Relaxed crystal structures

ScCl3 (R-3), relaxed in r2SCAN+D4:
{"group": "R-3", "cell": {"a": 6.372, "c": 17.803}, "sites": [["Sc", "6c", 0, 0, 0.1666], ["Cl", "18f", -0.0003, 0.358, 0.5794]]}

ScF3 (Pm-3m), relaxed in r2SCAN+D4:
{"group": "Pm-3m", "cell": {"a": 4.025}, "sites": [["Sc", "1a", 0, 0, 0], ["F", "3d", 0.5, 0, 0]]}

Sc2Br3Cl3 (R3), relaxed in r2SCAN+D4:
{"group": "R3", "cell": {"a": 6.545, "c": 18.43}, "sites": [["Sc", "3a", 0, 0, 0.1666], ["Sc", "3a", 0, 0, 0.8337], ["Br", "9b", -0.0007, 0.3434, 0.5837], ["Cl", "9b", 0.0005, 0.6289, 0.4243]]}

YScBr6 (R3), relaxed in r2SCAN+D4:
{"group": "R3", "cell": {"a": 6.905, "c": 19.109}, "sites": [["Sc", "3a", 0, 0, 0.1667], ["Y", "3a", 0, 0, 0.8341], ["Br", "9b", -0.0163, 0.3432, 0.5814], ["Br", "9b", -0.0144, 0.639, 0.4189]]}

Sc2Br5Cl (Cm), relaxed in r2SCAN+D4:
{"group": "Cm", "cell": {"a": 6.693, "b": 11.41, "c": 6.724, "beta": 109.25}, "sites": [["Sc", "4b", 0, 0.1653, 0], ["Br", "2a", 0.2314, 0, 0.2466], ["Cl", "2a", 0.7984, 0, 0.7808], ["Br", "4b", 0.253, 0.3265, 0.2368], ["Br", "4b", 0.7423, 0.3229, 0.7589]]}

ScBr3 (C2/m), relaxed in r2SCAN+D4:
{"group": "C2/m", "cell": {"a": 6.695, "b": 11.581, "c": 6.741, "beta": 109.11}, "sites": [["Sc", "4g", 0, 0.1665, 0], ["Br", "4i", 0.2244, 0, 0.2415], ["Br", "8j", 0.2455, 0.1761, 0.7621]]}

ScGaBr6 (P312), relaxed in r2SCAN+D4:
{"group": "P312", "cell": {"a": 6.557, "c": 6.382}, "sites": [["Sc", "1c", "1/3", "2/3", 0], ["Ga", "1e", "2/3", "1/3", 0], ["Br", "6l", -0.0117, 0.3461, 0.2332]]}

ScBr3 (P-31m), relaxed in r2SCAN+D4:
{"group": "P-31m", "cell": {"a": 6.677, "c": 6.378}, "sites": [["Sc", "2c", "1/3", "2/3", 0], ["Br", "6k", 0.3511, 0, 0.2384]]}

Sc2Br3Cl3 (P31m), relaxed in r2SCAN+D4:
{"group": "P31m", "cell": {"a": 6.536, "c": 6.195}, "sites": [["Sc", "2b", "1/3", "2/3", 0], ["Br", "3c", 0.3414, 0, 0.2476], ["Cl", "3c", 0.6294, 0, 0.7744]]}
